Relaxed structures from a DFT study of Ge on In's site at the inversion domain boundary of the type IDB* on (10-10) in InN (P63mc)

They can include metastable forms and reference structures, such as a clean host or a free molecule. Learned potentials proposed many of the starting structures, and made any amorphous part.

A guest at one site (GeIn143N144, charge +1), relaxed in r2SCAN:
288
Lattice="10.6427 0 0 0 11.4441 0 0 0 36.9844" pbc="T T T"
In 3.55 0.003 0.968
In 7.096 0.005 0.974
In 10.641 0.003 0.968
N 3.551 3.554 0.989
N 7.096 3.552 1.015
N 10.641 3.554 0.989
In 0 5.725 0.975
In 3.549 5.725 0.975
In 7.096 5.725 0.986
N 0 9.276 0.979
N 3.549 9.276 0.979
N 7.096 9.276 0.987
N 1.774 0.689 2
N 5.321 0.694 2.006
N 8.871 0.694 2.006
In 1.774 2.859 1.994
In 5.313 2.864 2.022
In 8.878 2.864 2.022
N 1.775 6.414 2.009
N 5.318 6.408 2.019
N 8.874 6.408 2.019
In 1.774 8.583 1.99
In 5.32 8.581 1.997
In 8.872 8.581 1.997
In 1.774 5.731 4.049
In 1.774 11.428 4.032
In 5.321 11.439 4.041
In 8.87 11.439 4.041
N 5.297 3.548 4.104
N 8.894 3.548 4.104
N 1.774 3.561 4.052
In 5.317 5.724 4.063
In 8.875 5.724 4.063
N 1.774 9.257 4.055
N 5.313 9.267 4.057
N 8.878 9.267 4.057
N 0.006 0.693 5.058
N 3.543 0.693 5.058
N 7.096 0.68 5.07
In 0.039 2.848 5.085
In 3.51 2.848 5.085
In 7.096 2.845 5.069
N 0.006 6.388 5.113
N 3.542 6.388 5.113
N 7.096 6.411 5.077
In 0.003 8.567 5.073
In 3.545 8.567 5.073
In 7.096 8.578 5.057
In 3.555 0.036 7.103
In 10.636 0.036 7.103
N 7.095 3.563 7.122
In 7.095 5.735 7.127
N 0.011 9.324 7.117
N 3.537 9.324 7.117
N 7.095 9.273 7.115
In 7.095 11.441 7.12
N 0.21 3.473 7.239
N 3.338 3.473 7.239
In 0.042 5.693 7.162
In 3.506 5.693 7.162
N 1.774 0.897 8.041
N 5.321 0.696 8.101
N 8.87 0.696 8.102
Ge 1.774 2.81 8.105
In 5.297 2.892 8.11
In 8.894 2.891 8.11
N 1.774 6.438 8.135
N 5.3 6.377 8.111
N 8.891 6.377 8.111
In 1.774 8.62 8.107
In 5.31 8.605 8.1
In 8.881 8.605 8.1
N 1.774 2.949 10.011
In 1.773 0.706 10.233
In 5.329 0.676 10.266
In 8.86 0.676 10.266
N 5.323 2.885 10.253
N 8.867 2.885 10.253
In 1.773 6.43 10.289
In 5.32 6.401 10.278
In 8.87 6.401 10.278
N 1.773 8.634 10.261
N 5.316 8.605 10.256
N 8.873 8.605 10.256
N 0.017 0.026 11.231
N 3.529 0.026 11.231
In 0.01 3.574 11.189
In 3.537 3.574 11.189
In 7.095 3.566 11.25
N 0.007 5.726 11.263
N 3.54 5.726 11.263
N 7.095 5.728 11.267
In 3.548 9.296 11.253
In 7.095 9.273 11.251
In 10.641 9.296 11.253
N 7.095 11.44 11.26
N 0.022 2.88 13.238
N 3.525 2.88 13.238
In 0.006 0.711 13.304
In 3.54 0.711 13.304
In 7.094 0.706 13.316
N 7.095 2.872 13.292
In 0 6.433 13.32
In 3.547 6.433 13.32
In 7.095 6.429 13.325
N -0.001 8.602 13.297
N 3.547 8.602 13.297
N 7.094 8.597 13.303
N 1.773 0.013 14.317
N 5.313 0.015 14.312
N 8.876 0.015 14.312
In 1.773 3.569 14.314
In 5.307 3.559 14.302
In 8.882 3.559 14.302
N 1.773 5.738 14.327
N 5.317 5.729 14.323
N 8.872 5.729 14.323
In 1.773 9.285 14.331
In 5.32 9.285 14.331
In 8.869 9.285 14.331
N 5.313 2.871 16.348
N 8.876 2.871 16.348
In 1.773 0.699 16.378
In 5.317 0.7 16.375
In 8.871 0.7 16.375
N 1.773 2.871 16.354
In 1.773 6.423 16.386
In 5.32 6.419 16.382
In 8.869 6.419 16.382
N 1.773 8.593 16.372
N 5.32 8.591 16.372
N 8.869 8.591 16.372
N 0 0.007 17.394
N 3.546 0.007 17.394
N 7.094 0.009 17.387
In 0.001 3.558 17.396
In 3.546 3.558 17.396
In 7.095 3.555 17.383
N 0 5.728 17.399
N 3.547 5.728 17.399
N 7.094 5.726 17.394
In -0.001 9.28 17.406
In 3.547 9.28 17.406
In 7.095 9.28 17.403
In 7.095 0.694 19.447
N 0 2.865 19.439
N 3.547 2.865 19.439
N 7.095 2.866 19.43
N 0 8.587 19.448
N 3.547 8.587 19.448
N 7.095 8.586 19.445
In 0 0.694 19.452
In 3.547 0.694 19.452
In -0.001 6.416 19.456
In 3.547 6.416 19.456
In 7.095 6.414 19.452
N 1.773 0.004 20.471
N 5.322 0.004 20.469
N 8.867 0.004 20.469
In 1.773 3.554 20.473
In 5.322 3.554 20.469
In 8.867 3.554 20.469
N 1.773 5.725 20.474
N 5.322 5.725 20.473
N 8.868 5.725 20.473
In 1.773 9.277 20.478
In 5.322 9.277 20.477
In 8.868 9.277 20.477
In 1.774 0.691 22.528
In 5.322 0.691 22.526
In 8.868 0.691 22.526
N 1.774 2.863 22.52
N 5.322 2.863 22.517
N 8.868 2.863 22.517
In 1.774 6.412 22.53
In 5.321 6.412 22.529
In 8.868 6.412 22.529
N 1.774 8.584 22.523
N 5.321 8.584 22.522
N 8.869 8.584 22.522
N -0.001 0.003 23.548
N 3.548 0.003 23.548
N 7.095 0.003 23.548
In -0.001 3.556 23.542
In 3.548 3.556 23.542
In 7.095 3.556 23.542
N -0.001 5.724 23.55
N 3.548 5.724 23.55
N 7.095 5.724 23.55
In 0 9.279 23.545
In 3.548 9.279 23.545
In 7.095 9.279 23.545
In 0 0.689 25.608
In 3.548 0.689 25.608
In 7.095 0.689 25.608
N 0 2.855 25.592
N 3.548 2.855 25.592
N 7.095 2.855 25.592
In 0 6.41 25.61
In 3.548 6.41 25.61
In 7.095 6.41 25.61
N 0 8.576 25.594
N 3.548 8.576 25.594
N 7.095 8.576 25.594
N 1.774 0.015 26.602
N 5.322 0.015 26.601
N 8.869 0.015 26.601
In 1.774 3.529 26.598
In 5.322 3.529 26.597
In 8.869 3.529 26.597
N 1.774 5.736 26.603
N 5.322 5.737 26.603
N 8.869 5.737 26.603
In 1.774 9.252 26.597
In 5.322 9.252 26.597
In 8.869 9.252 26.597
In 1.774 0.036 28.764
In 5.322 0.036 28.763
In 8.87 0.036 28.763
N 1.774 3.549 28.762
N 5.322 3.549 28.761
N 8.87 3.549 28.761
In 1.774 5.757 28.765
In 5.322 5.757 28.765
In 8.869 5.757 28.765
N 1.774 9.272 28.761
N 5.322 9.272 28.76
N 8.87 9.272 28.76
N 0 0.71 29.769
N 3.548 0.71 29.769
N 7.096 0.71 29.768
In 0 2.876 29.754
In 3.549 2.876 29.754
In 7.096 2.876 29.754
N 0 6.431 29.771
N 3.548 6.431 29.771
N 7.096 6.432 29.77
In 0 8.597 29.752
In 3.548 8.597 29.752
In 7.096 8.597 29.751
In 0 0.007 31.816
In 3.549 0.007 31.816
In 7.096 0.007 31.816
N -0.001 3.56 31.818
N 3.55 3.56 31.818
N 7.096 3.561 31.816
In 0 5.728 31.818
In 3.549 5.728 31.819
In 7.096 5.729 31.818
N 0 9.283 31.814
N 3.549 9.283 31.814
N 7.096 9.283 31.813
N 1.775 0.701 32.839
N 5.323 0.701 32.84
N 8.869 0.701 32.84
In 1.775 2.873 32.835
In 5.324 2.873 32.838
In 8.868 2.873 32.838
N 1.775 6.422 32.842
N 5.323 6.422 32.844
N 8.869 6.422 32.844
In 1.775 8.594 32.831
In 5.323 8.594 32.833
In 8.869 8.594 32.832
In 1.775 0.008 34.882
In 5.324 0.008 34.884
In 8.868 0.008 34.884
N 1.775 3.558 34.896
N 5.327 3.558 34.899
N 8.865 3.558 34.899
In 1.775 5.729 34.886
In 5.324 5.73 34.889
In 8.868 5.73 34.888
N 1.775 9.281 34.889
N 5.324 9.281 34.891
N 8.868 9.281 34.891
N 0 0.697 35.913
N 3.549 0.697 35.913
N 7.096 0.698 35.919
In -0.001 2.868 35.912
In 3.55 2.868 35.912
In 7.096 2.869 35.928
N 0.001 6.418 35.919
N 3.548 6.418 35.919
N 7.096 6.417 35.928
In 0 8.59 35.905
In 3.549 8.59 35.905
In 7.096 8.589 35.911

A guest at one site (GeIn143N144, charge +1), relaxed in r2SCAN:
288
Lattice="10.6427 0 0 0 11.4441 0 0 0 36.9844" pbc="T T T"
In 0 0.014 0.985
In 3.536 0.021 0.996
In 7.107 0.021 0.996
N 0 3.569 0.979
N 3.542 3.567 0.987
N 7.101 3.567 0.987
In 0 5.741 0.969
In 3.546 5.74 0.973
In 7.097 5.74 0.973
N 0 9.289 0.984
N 3.543 9.295 0.987
N 7.1 9.295 0.987
N 5.322 0.708 2.012
In 1.768 2.88 2
In 5.322 2.878 1.992
In 8.876 2.88 2
N 1.772 6.426 2.009
N 5.322 6.433 1.998
N 8.872 6.426 2.009
In 1.772 8.597 2
In 5.322 8.602 1.993
In 8.871 8.597 2
N 1.754 0.707 2.056
N 8.889 0.707 2.056
N 5.322 3.575 4.047
In 5.322 5.746 4.04
In 1.772 0.012 4.094
In 5.322 0.018 4.051
In 8.872 0.012 4.094
N 1.752 3.557 4.064
N 8.892 3.557 4.064
In 1.762 5.742 4.051
In 8.881 5.742 4.051
N 1.775 9.297 4.06
N 5.322 9.291 4.054
N 8.868 9.297 4.06
N 3.548 0.722 5.074
N 7.095 0.722 5.074
In 0 2.852 5.094
In 3.549 2.888 5.053
In 7.094 2.888 5.053
N 3.544 6.421 5.068
N 7.099 6.421 5.068
N 0 6.476 5.079
In 0 8.639 5.07
In 3.551 8.586 5.061
In 7.093 8.586 5.061
N 0 0.63 5.305
Ge 0 0.009 7.115
In 3.524 0.024 7.106
In 7.12 0.024 7.106
N 0 3.613 7.107
N 3.529 3.567 7.115
N 7.114 3.567 7.115
In 3.535 5.748 7.124
In 7.108 5.748 7.124
In 0 5.767 7.118
N 3.548 9.315 7.11
N 7.096 9.315 7.11
N 0 9.542 7.114
N 1.572 0.619 7.992
N 9.071 0.619 7.992
N 5.322 0.699 8.089
In 1.746 2.883 8.08
In 5.322 2.914 8.103
In 8.897 2.883 8.08
N 5.322 6.411 8.099
N 1.763 6.484 8.087
N 8.88 6.484 8.087
In 5.322 8.622 8.108
In 1.766 8.688 8.111
In 8.877 8.688 8.111
In 1.739 0.632 10.23
In 8.904 0.632 10.23
N 1.774 2.824 10.221
N 8.869 2.824 10.221
In 5.322 0.675 10.259
N 5.322 2.878 10.253
In 1.77 6.414 10.254
In 5.322 6.38 10.265
In 8.873 6.414 10.254
N 1.767 8.62 10.259
N 5.322 8.587 10.261
N 8.877 8.62 10.259
In 0 3.531 11.227
In 3.536 3.539 11.235
In 7.107 3.539 11.235
N 0 5.699 11.238
N 3.535 5.706 11.243
N 7.109 5.705 11.243
N 3.53 11.435 11.215
N 7.113 11.435 11.215
In 0 9.263 11.281
In 3.552 9.268 11.255
In 7.092 9.268 11.255
N 0 11.422 11.265
In 0 0.693 13.319
In 3.539 0.687 13.292
In 7.104 0.687 13.292
N 0 2.86 13.28
N 3.543 2.853 13.283
N 7.1 2.853 13.283
In 0 6.395 13.309
In 3.545 6.406 13.307
In 7.098 6.406 13.307
N 0 8.563 13.314
N 3.546 8.576 13.298
N 7.097 8.576 13.298
In 1.774 3.541 14.324
In 5.322 3.538 14.314
In 8.869 3.541 14.324
N 1.775 5.711 14.321
N 5.321 5.711 14.313
N 8.868 5.711 14.321
In 1.775 9.26 14.335
In 5.321 9.263 14.327
In 8.868 9.26 14.335
N 1.775 11.433 14.316
N 5.322 11.437 14.294
N 8.868 11.433 14.316
In 1.775 0.68 16.378
In 5.321 0.68 16.363
In 8.867 0.68 16.377
N 1.773 2.85 16.366
N 5.321 2.851 16.359
N 8.87 2.85 16.366
In 1.774 6.401 16.38
In 5.321 6.401 16.374
In 8.869 6.402 16.38
N 1.775 8.572 16.376
N 5.321 8.573 16.369
N 8.868 8.572 16.376
In 0 3.54 17.401
In 3.549 3.539 17.397
In 7.094 3.539 17.397
N 0 5.711 17.397
N 3.549 5.711 17.395
N 7.094 5.711 17.395
In 0 9.262 17.406
In 3.549 9.262 17.405
In 7.093 9.262 17.405
N 0 11.434 17.394
N 3.552 11.434 17.39
N 7.091 11.434 17.39
In 3.549 0.68 19.448
In 7.093 0.68 19.448
N 0 2.851 19.445
N 3.548 2.852 19.442
N 7.094 2.852 19.442
N 0 8.574 19.45
N 3.548 8.573 19.448
N 7.094 8.573 19.448
In 0 0.68 19.451
In 0 6.402 19.453
In 3.548 6.402 19.451
In 7.094 6.402 19.451
In 1.774 3.542 20.474
In 5.321 3.543 20.474
In 8.868 3.542 20.474
N 1.774 5.714 20.473
N 5.321 5.714 20.473
N 8.868 5.714 20.473
In 1.774 9.265 20.477
In 5.321 9.265 20.478
In 8.868 9.265 20.477
N 1.775 11.436 20.471
N 5.321 11.436 20.472
N 8.867 11.436 20.471
In 1.774 0.683 22.527
In 5.321 0.683 22.528
In 8.868 0.683 22.527
N 1.774 2.855 22.522
N 5.321 2.855 22.522
N 8.868 2.855 22.522
In 1.774 6.405 22.528
In 5.321 6.404 22.528
In 8.868 6.405 22.528
N 1.774 8.577 22.525
N 5.321 8.577 22.526
N 8.869 8.577 22.525
In 0 3.55 23.543
In 3.547 3.551 23.544
In 7.095 3.551 23.544
In 0 9.273 23.546
In 3.547 9.273 23.546
In 7.095 9.273 23.546
N 0 11.441 23.55
N 0 5.719 23.55
N 3.547 5.719 23.55
N 7.095 5.719 23.55
N 3.547 11.441 23.551
N 7.095 11.441 23.551
In 0 0.686 25.609
In 3.547 0.687 25.609
In 7.095 0.687 25.609
N 0 2.852 25.595
N 3.547 2.852 25.595
N 7.095 2.852 25.595
In 0 6.409 25.608
In 3.547 6.409 25.609
In 7.095 6.409 25.609
N 0 8.575 25.597
N 3.547 8.575 25.597
N 7.095 8.575 25.597
N 1.774 0.015 26.605
N 5.321 0.015 26.605
N 8.869 0.015 26.605
In 1.774 3.529 26.598
In 5.321 3.529 26.598
In 8.869 3.529 26.598
N 1.774 5.736 26.603
N 5.321 5.736 26.603
N 8.869 5.736 26.603
In 1.774 9.251 26.6
In 5.321 9.251 26.6
In 8.869 9.251 26.6
In 1.774 0.038 28.766
In 5.321 0.038 28.766
In 8.868 0.038 28.766
N 1.774 3.552 28.762
N 5.321 3.553 28.762
N 8.868 3.552 28.762
In 1.774 5.76 28.763
In 5.321 5.76 28.763
In 8.868 5.76 28.763
N 1.774 9.275 28.764
N 5.321 9.275 28.764
N 8.868 9.275 28.764
N 0 0.713 29.772
N 3.548 0.713 29.775
N 7.094 0.713 29.775
In 0 2.879 29.752
In 3.548 2.879 29.754
In 7.094 2.879 29.754
N 0 6.436 29.768
N 3.548 6.436 29.77
N 7.095 6.436 29.77
In 0 8.602 29.753
In 3.548 8.602 29.755
In 7.095 8.602 29.755
In 0 0.013 31.82
In 3.549 0.014 31.823
In 7.094 0.014 31.823
N 0 3.567 31.815
N 3.549 3.567 31.816
N 7.094 3.567 31.816
In 0 5.735 31.815
In 3.548 5.735 31.817
In 7.094 5.735 31.817
N 0 9.29 31.816
N 3.548 9.29 31.817
N 7.094 9.29 31.817
N 1.773 0.708 32.847
N 8.869 0.708 32.847
In 1.774 2.88 32.832
In 5.321 2.88 32.837
In 8.869 2.88 32.832
N 1.774 6.431 32.839
N 5.321 6.431 32.843
N 8.869 6.431 32.839
In 1.774 8.603 32.834
In 5.321 8.604 32.838
In 8.869 8.603 32.834
N 5.321 0.707 32.855
In 1.773 0.018 34.891
In 5.321 0.02 34.903
In 8.87 0.018 34.891
N 1.774 3.569 34.891
N 5.321 3.568 34.897
N 8.869 3.569 34.891
In 1.774 5.74 34.883
In 5.321 5.741 34.887
In 8.869 5.74 34.883
N 1.774 9.292 34.892
N 5.321 9.293 34.897
N 8.869 9.292 34.892
N 0 0.707 35.93
N 3.541 0.708 35.936
N 7.101 0.708 35.936
In 0 2.879 35.906
In 3.545 2.88 35.911
In 7.098 2.88 35.911
N 0 6.431 35.914
N 3.546 6.431 35.917
N 7.097 6.432 35.917
In 0 8.601 35.908
In 3.546 8.603 35.912
In 7.097 8.603 35.912

A guest at one site (GeIn143N144, charge +1), relaxed in r2SCAN:
288
Lattice="10.6427 0 0 0 11.4441 0 0 0 36.9844" pbc="T T T"
In 3.545 0.001 0.974
In 7.098 0.001 0.974
N 0 3.569 0.98
N 3.523 3.554 1.031
N 7.12 3.554 1.03
In 0 5.739 0.968
In 3.544 5.73 0.981
In 7.099 5.73 0.981
N 0 9.266 0.98
N 3.541 9.274 0.984
N 7.102 9.274 0.984
In 0 11.435 0.962
N 1.766 0.698 1.999
N 5.322 0.688 2
N 8.877 0.698 1.999
In 1.736 2.856 2.016
In 5.321 2.855 2.002
In 8.907 2.856 2.016
N 1.769 6.403 2.026
N 5.321 6.416 2
N 8.874 6.403 2.026
In 1.771 8.586 2.006
In 5.322 8.586 1.99
In 8.872 8.586 2.005
In 1.768 0.051 4.045
In 8.876 0.051 4.046
In 5.322 5.73 4.042
N 5.322 9.268 4.047
In 5.322 11.441 4.042
N 5.322 3.551 4.058
In 1.743 5.701 4.061
In 8.901 5.702 4.061
N 1.762 9.326 4.05
N 8.882 9.326 4.05
N 1.574 3.474 4.161
N 9.069 3.474 4.161
In 3.536 8.579 5.047
In 7.107 8.579 5.047
N 3.548 0.7 5.061
N 7.096 0.7 5.061
N 0 0.939 5.056
Ge 0 2.849 5.052
In 3.527 2.856 5.069
In 7.117 2.856 5.069
N 0 6.443 5.063
N 3.528 6.397 5.05
N 7.115 6.397 5.051
In 0 8.596 5.052
N 0 3.484 6.855
In 0 0.052 7.105
N 3.549 3.579 7.091
N 7.094 3.578 7.091
In 0 5.705 7.083
In 3.548 5.742 7.122
In 7.096 5.742 7.122
N 0 9.334 7.081
N 3.543 9.275 7.094
N 7.101 9.276 7.094
In 3.553 11.439 7.117
In 7.091 11.439 7.117
In 1.77 2.883 8.044
In 8.874 2.883 8.044
N 1.777 0.692 8.085
N 5.322 0.684 8.096
N 8.867 0.692 8.085
In 5.322 2.892 8.096
N 1.752 6.388 8.093
N 5.322 6.411 8.103
N 8.892 6.388 8.093
In 1.761 8.614 8.092
In 5.322 8.617 8.103
In 8.882 8.614 8.093
N 1.758 2.9 10.2
N 5.321 2.88 10.245
N 8.885 2.9 10.2
N 1.771 8.599 10.243
N 8.872 8.599 10.243
In 1.771 0.687 10.256
In 5.322 0.672 10.267
In 8.872 0.687 10.256
In 1.769 6.394 10.266
In 5.322 6.4 10.273
In 8.874 6.394 10.266
N 5.321 8.607 10.255
N 0 0.004 11.248
N 3.54 0.003 11.249
N 7.103 0.003 11.25
In 0 3.56 11.243
In 3.54 3.557 11.229
In 7.103 3.557 11.229
In 0 9.28 11.247
In 3.543 9.279 11.247
In 7.1 9.279 11.247
N 0 5.721 11.263
N 3.544 5.72 11.254
N 7.099 5.72 11.254
In 0 0.697 13.313
In 3.545 0.7 13.312
In 7.097 0.7 13.312
N 0 2.866 13.287
N 3.542 2.869 13.28
N 7.101 2.869 13.28
In 0 6.425 13.319
In 3.546 6.421 13.314
In 7.097 6.421 13.314
N 0 8.593 13.296
N 3.546 8.59 13.295
N 7.097 8.59 13.295
N 1.773 0.004 14.323
N 5.321 0.005 14.318
N 8.869 0.004 14.323
In 1.773 3.554 14.324
In 5.321 3.553 14.313
In 8.869 3.554 14.324
N 1.774 5.726 14.326
N 5.321 5.724 14.32
N 8.869 5.726 14.326
In 1.774 9.276 14.33
In 5.321 9.276 14.325
In 8.868 9.276 14.33
In 1.773 0.692 16.381
In 5.321 0.692 16.377
In 8.869 0.692 16.381
N 1.773 2.863 16.368
N 5.321 2.864 16.36
N 8.868 2.863 16.368
In 1.773 6.414 16.383
In 5.321 6.413 16.379
In 8.868 6.414 16.383
N 1.773 8.585 16.374
N 5.321 8.585 16.37
N 8.868 8.585 16.374
N -0.001 0.001 17.4
N 3.548 0.001 17.398
N 7.094 0.001 17.398
In -0.001 3.552 17.402
In 3.548 3.551 17.399
In 7.093 3.551 17.399
N -0.001 5.723 17.401
N 3.548 5.723 17.4
N 7.093 5.723 17.4
In -0.001 9.274 17.405
In 3.548 9.274 17.404
In 7.094 9.274 17.404
N 3.547 2.861 19.446
N 7.094 2.861 19.446
N 10.642 2.861 19.448
N 3.547 8.583 19.449
N 7.094 8.583 19.449
In -0.001 0.69 19.455
In 3.547 0.69 19.453
In 7.094 0.69 19.453
In -0.001 6.412 19.456
In 3.547 6.412 19.454
In 7.094 6.412 19.454
N 10.642 8.583 19.451
N 1.773 0.001 20.476
N 5.32 0.001 20.476
N 8.867 0.001 20.476
In 1.773 3.551 20.477
In 5.32 3.551 20.477
In 8.867 3.551 20.477
N 1.773 5.722 20.477
N 5.32 5.722 20.478
N 8.867 5.722 20.477
In 1.773 9.273 20.478
In 5.32 9.273 20.478
In 8.867 9.273 20.478
In 1.773 0.69 22.53
In 5.32 0.69 22.53
In 8.868 0.69 22.53
N 1.772 2.862 22.526
N 5.32 2.862 22.526
N 8.868 2.862 22.526
In 1.773 6.411 22.531
In 5.32 6.411 22.531
In 8.868 6.411 22.531
N 1.772 8.584 22.527
N 5.32 8.584 22.527
N 8.868 8.584 22.527
In 3.546 3.557 23.547
In 7.094 3.557 23.547
In 10.641 3.557 23.547
In 3.546 9.279 23.546
In 7.094 9.279 23.546
In 10.641 9.279 23.547
N 3.546 0.003 23.554
N 7.094 0.003 23.554
N 10.641 0.003 23.554
N 3.546 5.725 23.555
N 7.094 5.725 23.555
N 10.641 5.725 23.555
In 3.546 0.691 25.61
In 7.094 0.691 25.61
In 10.641 0.691 25.611
N 3.546 2.857 25.6
N 7.094 2.857 25.6
N 10.641 2.857 25.601
In 3.546 6.413 25.611
In 7.094 6.413 25.611
In 10.641 6.413 25.612
N 3.546 8.578 25.599
N 7.094 8.578 25.599
N 10.641 8.579 25.6
N 1.773 0.018 26.607
N 5.32 0.018 26.606
N 8.867 0.018 26.607
In 1.773 3.532 26.602
In 5.32 3.532 26.601
In 8.867 3.532 26.602
N 1.773 5.739 26.608
N 5.32 5.74 26.608
N 8.867 5.739 26.608
In 1.773 9.255 26.599
In 5.32 9.255 26.599
In 8.867 9.255 26.599
In 1.773 0.041 28.766
In 5.32 0.041 28.765
In 8.867 0.041 28.766
N 1.774 3.555 28.77
N 5.32 3.555 28.768
N 8.867 3.555 28.77
In 1.773 5.762 28.767
In 5.32 5.762 28.766
In 8.867 5.762 28.767
N 1.773 9.277 28.765
N 5.32 9.277 28.765
N 8.867 9.277 28.766
N 3.547 0.715 29.775
N 7.093 0.715 29.775
N 10.642 0.715 29.773
In -0.001 2.88 29.757
In 3.548 2.881 29.76
In 7.092 2.881 29.76
N 3.547 6.436 29.776
N 7.093 6.436 29.776
N 10.642 6.436 29.774
In -0.001 8.602 29.752
In 3.547 8.602 29.754
In 7.093 8.602 29.754
In -0.001 0.011 31.817
In 3.549 0.011 31.819
In 7.092 0.011 31.819
N -0.001 3.564 31.824
N 3.551 3.565 31.827
N 7.09 3.565 31.827
In -0.001 5.732 31.818
In 3.549 5.733 31.82
In 7.093 5.733 31.82
N -0.001 9.287 31.817
N 3.549 9.287 31.819
N 7.093 9.287 31.819
N 1.774 0.705 32.843
N 8.868 0.705 32.843
In 1.775 2.876 32.838
In 8.867 2.876 32.838
N 1.773 6.426 32.844
N 8.868 6.426 32.844
In 1.774 8.598 32.831
In 5.321 8.598 32.837
In 8.868 8.598 32.831
N 5.321 0.706 32.85
In 5.321 2.877 32.854
N 5.321 6.425 32.852
In 1.776 0.01 34.882
In 5.321 0.012 34.891
In 8.867 0.01 34.882
N 1.776 3.561 34.901
N 5.321 3.559 34.926
N 8.866 3.561 34.901
In 1.774 5.732 34.884
In 5.321 5.731 34.894
In 8.868 5.732 34.884
N 1.775 9.284 34.891
N 5.321 9.284 34.898
N 8.868 9.284 34.891
N 0 0.698 35.915
N 3.545 0.701 35.923
N 7.097 0.701 35.923
In 0 2.868 35.906
In 3.539 2.871 35.934
In 7.103 2.871 35.934
N 0 6.422 35.915
N 3.544 6.417 35.925
N 7.098 6.417 35.925
In 0 8.592 35.901
In 3.545 8.59 35.908
In 7.097 8.59 35.908
